Relaxed structures from a DFT study of Al in place of Hf paired with a vacancy of O at the 180° domain wall on (110) in polar orthorhombic (Pca21) Hf0.5Zr0.5O2

They can include metastable forms and reference structures, such as a clean host or a free molecule. Learned potentials proposed many of the starting structures, and made any amorphous part.

The defect with the wall at one place (AlHf35O143Zr36, charge +1), relaxed in r2SCAN+rVV10:
215
Lattice="10.1258 0 0 5.0629 7.2776 0 0.0004 -2.2373 32.5797" pbc="T T T"
O 2.265 2.004 0.037
O 7.327 2.004 0.037
Zr 7.715 3.929 0.723
Zr 12.779 3.929 0.723
Zr 2.462 0.142 0.833
Zr 7.525 0.142 0.834
O 4.629 2.89 1.024
O 9.692 2.89 1.024
O 6.354 5.617 1.018
O 11.417 5.617 1.018
O 8.896 5.658 1.108
O 13.959 5.658 1.107
O 3.792 0.576 2.456
O 8.854 0.576 2.456
O 7.032 3.27 2.525
O 12.095 3.27 2.525
O 1.25 0.607 2.633
O 6.313 0.607 2.634
Hf 5.074 6.092 2.747
Hf 10.137 6.092 2.747
Hf 5.101 2.314 2.902
Hf 10.164 2.314 2.902
O 4.465 4.253 3.403
O 9.527 4.253 3.402
O 6.954 5.754 3.764
O 12.018 5.754 3.764
Zr 2.555 0.459 4.328
Zr 7.618 0.459 4.329
Zr 7.631 3.973 4.453
Zr 12.694 3.973 4.453
O 3.834 2.125 4.63
O 8.897 2.125 4.63
O 6.35 2.255 4.726
O 11.413 2.256 4.724
O 9.466 6.655 4.662
O 14.529 6.655 4.662
O 1.858 -0.138 6.149
O 6.922 -0.138 6.15
O 3.825 4.315 6.138
O 8.887 4.315 6.137
O 6.341 4.435 6.248
O 11.404 4.435 6.248
Hf 5.079 2.602 6.381
Hf 10.142 2.602 6.38
Hf 5.079 6.112 6.508
Hf 10.142 6.112 6.509
O 4.402 0.783 7.009
O 9.464 0.784 7.01
O 6.913 2.287 7.442
O 11.977 2.288 7.44
Zr 7.605 4.253 7.971
Zr 12.669 4.252 7.971
Zr 2.545 0.496 8.081
Zr 7.607 0.498 8.084
O 8.884 5.93 8.238
O 13.947 5.93 8.238
O 4.386 3.164 8.323
O 9.449 3.167 8.319
O 6.335 6.058 8.358
O 11.398 6.06 8.36
O 3.805 0.827 9.774
O 8.863 0.829 9.774
O 6.901 3.67 9.803
O 11.966 3.672 9.803
O 1.255 0.958 9.881
O 6.319 0.959 9.894
Hf 5.062 6.4 10.005
Hf 10.129 6.399 10.011
Hf 10.125 2.638 10.149
Hf 5.064 2.641 10.156
O 4.378 4.592 10.649
O 9.439 4.591 10.646
O 6.88 6.091 11.094
O 11.951 6.09 11.092
Zr 2.529 0.786 11.585
Zr 7.586 0.78 11.6
Zr 7.595 4.3 11.731
Zr 12.659 4.294 11.731
O 3.81 2.451 11.888
O 8.869 2.451 11.876
O 4.365 -0.315 11.963
O 9.419 -0.311 11.951
O 6.322 2.583 12.021
O 11.38 2.583 12
O 1.836 0.218 13.429
O 8.852 4.616 13.42
O 13.942 4.607 13.43
O 6.893 0.188 13.454
O 6.322 4.765 13.537
O 11.386 4.76 13.523
Hf 5.071 2.931 13.685
Hf 10.113 2.932 13.652
Hf 5.058 -0.873 13.768
Hf 10.128 -0.83 13.753
O 4.423 1.112 14.311
O 9.45 1.124 14.296
O 6.919 2.635 14.727
O 11.964 2.632 14.707
Zr 12.693 4.564 15.25
Zr 2.56 0.826 15.31
Zr 7.561 0.794 15.342
Zr 7.528 4.563 15.279
O 3.775 -1.032 15.451
O 8.873 -1.008 15.464
O 1.262 -0.915 15.608
O 9.395 3.511 15.625
O 6.307 -0.961 15.701
O 4.42 3.492 15.702
O 11.408 1.23 16.967
O 6.303 1.283 17.008
O 3.849 1.232 17.123
O 8.891 1.187 17.077
O 12.07 4.002 17.089
Hf 4.928 -0.572 17.241
Hf 10.139 -0.446 17.18
Al 5.153 2.744 17.204
O 6.586 4.115 17.18
Hf 10.238 2.941 17.367
O 9.737 4.813 17.985
O 2.892 -0.86 18.116
O 8.426 -1.081 18.173
Zr 7.603 1.038 18.816
Zr 2.546 1.051 18.801
O 4.106 3.104 18.802
Zr 7.749 4.504 18.941
Zr 12.753 4.534 19.003
O 5.822 -0.193 19.077
O 10.763 -0.046 19.091
O 8.986 2.732 19.073
O 11.513 2.746 19.228
O 6.54 2.688 19.34
O 3.35 0.468 20.543
O 6.411 4.966 20.5
O 8.302 0.38 20.599
O 11.475 4.911 20.594
O 8.963 4.99 20.734
O 14.036 4.985 20.74
Hf 5.183 3.185 20.81
Hf 10.215 3.169 20.875
Hf 5.161 -0.596 21.003
Hf 10.192 -0.593 20.985
O 5.781 1.327 21.489
O 10.87 1.333 21.457
O 3.277 2.839 21.771
O 8.366 2.836 21.861
Zr 7.678 4.823 22.439
Zr 12.753 4.815 22.449
Zr 2.621 1.072 22.547
Zr 7.669 1.061 22.558
O 1.352 -0.776 22.679
O 6.41 -0.794 22.713
O 5.841 3.737 22.72
O 3.888 -0.639 22.787
O 8.958 -0.645 22.805
O 10.912 3.714 22.763
O 6.409 1.4 24.22
O 11.479 1.396 24.212
O 8.394 4.241 24.227
O 13.457 4.217 24.227
O 3.892 1.531 24.309
O 8.955 1.524 24.333
Hf 5.151 -0.316 24.482
Hf 10.219 -0.311 24.48
Hf 5.17 3.195 24.604
Hf 10.223 3.191 24.62
O 5.847 5.148 25.059
O 10.903 5.147 25.08
O 3.31 -0.621 25.504
O 8.375 -0.63 25.508
Zr 2.632 1.336 26.067
Zr 7.69 1.334 26.073
Zr 7.692 4.857 26.19
Zr 12.754 4.854 26.192
O 6.42 3.021 26.317
O 11.483 3.015 26.324
O 5.833 0.262 26.402
O 10.901 0.26 26.403
O 3.908 3.134 26.422
O 8.964 3.138 26.43
O 6.412 5.195 27.841
O 11.476 5.196 27.844
O 3.322 0.747 27.893
O 8.386 0.745 27.895
O 8.959 5.332 27.93
O 14.023 5.33 27.93
Hf 5.145 3.485 28.117
Hf 10.207 3.486 28.121
Hf 10.227 -0.285 28.249
Hf 5.162 -0.284 28.25
O 5.814 1.684 28.75
O 10.873 1.684 28.754
O 8.322 3.185 29.108
O 13.384 3.185 29.105
Zr 7.686 5.136 29.673
Zr 12.75 5.137 29.673
Zr 2.652 1.366 29.825
Zr 7.716 1.365 29.827
O 1.397 -0.431 29.926
O 6.46 -0.43 29.927
O 5.728 4.14 30.03
O 10.791 4.141 30.031
O 3.948 -0.403 30.118
O 9.011 -0.404 30.119
O 3.911 1.798 31.453
O 8.974 1.798 31.455
O 8.161 4.506 31.528
O 13.224 4.505 31.528
O 6.423 1.847 31.55
O 11.486 1.847 31.55
Hf 5.274 0.044 31.733
Hf 10.337 0.044 31.733
Hf 5.072 3.523 31.859
Hf 10.134 3.523 31.86
O 0.378 -1.831 32.477
O 5.44 -1.831 32.478

The defect with the wall at one place (AlHf35O143Zr36, charge +1), relaxed in r2SCAN+rVV10:
215
Lattice="10.1258 0 0 5.0629 7.2776 0 0.0004 -2.2373 32.5797" pbc="T T T"
O 2.266 2.003 0.036
O 7.329 2.003 0.036
Zr 7.717 3.928 0.723
Zr 12.781 3.928 0.723
Zr 2.467 0.141 0.834
Zr 7.53 0.141 0.834
O 4.632 2.889 1.025
O 9.695 2.888 1.024
O 6.358 5.617 1.017
O 11.421 5.617 1.018
O 8.9 5.655 1.108
O 13.963 5.656 1.108
O 3.8 0.571 2.457
O 8.863 0.571 2.457
O 7.039 3.266 2.526
O 12.102 3.266 2.526
O 1.259 0.601 2.634
O 6.322 0.601 2.635
Hf 5.082 6.087 2.747
Hf 10.145 6.087 2.747
Hf 5.11 2.309 2.902
Hf 10.173 2.309 2.901
O 4.474 4.248 3.403
O 9.537 4.248 3.403
O 6.964 5.747 3.765
O 12.027 5.747 3.765
Zr 2.567 0.452 4.329
Zr 7.629 0.452 4.33
Zr 7.644 3.967 4.454
Zr 12.707 3.967 4.454
O 3.847 2.118 4.631
O 8.91 2.117 4.631
O 6.363 2.248 4.725
O 11.427 2.247 4.724
O 9.478 6.646 4.664
O 14.54 6.646 4.664
O 3.842 4.304 6.14
O 8.905 4.304 6.139
O 1.875 -0.148 6.151
O 6.939 -0.148 6.152
O 6.359 4.423 6.249
O 11.422 4.423 6.249
Hf 5.096 2.591 6.383
Hf 10.159 2.591 6.381
Hf 5.097 6.101 6.51
Hf 10.161 6.102 6.509
O 4.42 0.772 7.009
O 9.484 0.771 7.011
O 6.932 2.273 7.443
O 11.997 2.275 7.442
Zr 7.626 4.239 7.973
Zr 12.69 4.24 7.971
Zr 2.567 0.483 8.083
Zr 7.631 0.484 8.088
O 8.906 5.916 8.24
O 13.97 5.916 8.242
O 4.41 3.154 8.327
O 9.471 3.151 8.322
O 6.358 6.042 8.359
O 11.422 6.046 8.359
O 3.835 0.815 9.77
O 8.895 0.809 9.779
O 6.93 3.647 9.806
O 11.993 3.657 9.806
O 1.285 0.939 9.884
O 6.348 0.94 9.899
Hf 5.091 6.382 10.013
Hf 10.153 6.382 10.011
Hf 10.154 2.619 10.149
Hf 5.093 2.623 10.156
O 9.464 4.569 10.649
O 4.406 4.574 10.658
O 6.913 6.065 11.088
O 11.978 6.067 11.094
Zr 2.56 0.766 11.588
Zr 7.62 0.756 11.605
Zr 7.625 4.284 11.732
Zr 12.687 4.277 11.731
O 3.837 2.443 11.892
O 8.9 2.427 11.884
O 4.396 -0.338 11.952
O 9.464 -0.337 11.966
O 6.351 2.572 12.03
O 11.409 2.567 12
O 1.854 0.194 13.404
O 6.955 0.17 13.445
O 8.876 4.591 13.423
O 13.961 4.613 13.459
O 11.408 4.719 13.531
Hf 10.131 2.898 13.646
O 6.348 4.739 13.578
Hf 5.093 2.919 13.684
Hf 5.103 -0.891 13.762
Hf 10.162 -0.851 13.787
O 4.439 1.082 14.253
O 9.466 1.07 14.314
O 11.948 2.598 14.727
O 6.905 2.602 14.771
Zr 2.63 0.831 15.303
Zr 12.695 4.529 15.263
Zr 7.58 4.554 15.301
Zr 7.611 0.794 15.37
O 8.923 6.204 15.469
O 1.362 -0.871 15.586
O 6.374 -0.92 15.619
O 9.393 3.452 15.604
O 14.023 6.18 15.649
O 4.334 3.382 15.701
O 3.85 1.07 17.003
O 8.899 1.161 17.045
O 6.301 1.299 17.122
O 11.425 1.292 17.105
O 11.924 4.028 17.091
O 6.496 4.058 17.143
Hf 10.291 -0.407 17.212
Al 5.112 2.719 17.211
Hf 5.082 -0.609 17.253
Hf 10.135 2.958 17.406
O 9.359 4.883 17.877
O 6.935 -0.924 18.287
O 1.948 -0.834 18.295
O 3.964 3.073 18.72
Zr 7.57 1.037 18.848
Zr 2.663 1.083 18.831
Zr 7.515 4.499 18.965
O 9.496 -0.274 19.085
O 8.865 2.743 19.074
Zr 12.565 4.553 19.054
O 4.533 0.091 19.198
O 11.406 2.779 19.289
O 6.385 2.686 19.417
O 6.3 4.964 20.572
O 11.337 4.952 20.623
O 7.147 0.34 20.697
O 2.081 0.414 20.654
O 8.846 5.017 20.709
O 13.913 5.002 20.7
Hf 4.976 3.209 20.847
Hf 9.992 3.212 20.906
Hf 5.141 -0.588 21.032
Hf 10.213 -0.615 21.005
O 9.819 1.296 21.516
O 4.784 1.339 21.613
O 13.025 2.917 21.659
O 8.008 2.926 21.814
Zr 7.571 4.848 22.472
Zr 12.639 4.83 22.47
Zr 7.762 1.042 22.568
Zr 2.701 1.072 22.552
O 8.938 -0.752 22.743
O 3.863 -0.727 22.748
O 5.608 3.796 22.719
O 1.322 -0.692 22.804
O 6.383 -0.723 22.838
O 10.691 3.763 22.755
O 6.435 1.477 24.177
O 11.502 1.478 24.175
O 8.285 4.194 24.246
O 13.331 4.158 24.229
O 3.914 1.513 24.35
O 8.98 1.507 24.345
Hf 5.148 -0.286 24.493
Hf 10.221 -0.285 24.483
Hf 5.139 3.208 24.623
Hf 10.197 3.208 24.647
O 5.778 5.151 25.093
O 10.834 5.151 25.118
O 3.267 -0.618 25.483
O 8.333 -0.627 25.471
Zr 2.616 1.354 26.066
Zr 7.677 1.35 26.066
Zr 7.668 4.865 26.19
Zr 12.728 4.866 26.191
O 6.4 3.025 26.344
O 5.824 0.283 26.389
O 10.884 0.282 26.386
O 11.464 3.023 26.356
O 3.887 3.148 26.426
O 8.944 3.139 26.437
O 6.396 5.213 27.846
O 11.462 5.214 27.849
O 8.369 0.747 27.886
O 3.31 0.752 27.887
O 8.947 5.338 27.928
O 14.009 5.339 27.926
Hf 5.134 3.494 28.117
Hf 10.198 3.495 28.124
Hf 10.216 -0.277 28.248
Hf 5.153 -0.276 28.251
O 5.797 1.687 28.755
O 10.857 1.686 28.758
O 8.309 3.19 29.108
O 13.372 3.19 29.105
Zr 7.678 5.141 29.673
Zr 12.744 5.142 29.673
Zr 2.645 1.371 29.824
Zr 7.708 1.37 29.824
O 1.391 -0.425 29.927
O 6.454 -0.425 29.928
O 5.722 4.144 30.03
O 10.787 4.143 30.032
O 3.944 -0.399 30.113
O 9.007 -0.399 30.113
O 3.909 1.799 31.452
O 8.972 1.799 31.453
O 8.161 4.508 31.527
O 13.224 4.508 31.527
O 6.421 1.848 31.55
O 11.484 1.848 31.551
Hf 5.272 0.045 31.732
Hf 10.335 0.045 31.731
Hf 5.071 3.524 31.859
Hf 10.134 3.523 31.861
O 0.378 -1.83 32.477
O 5.44 -1.83 32.478
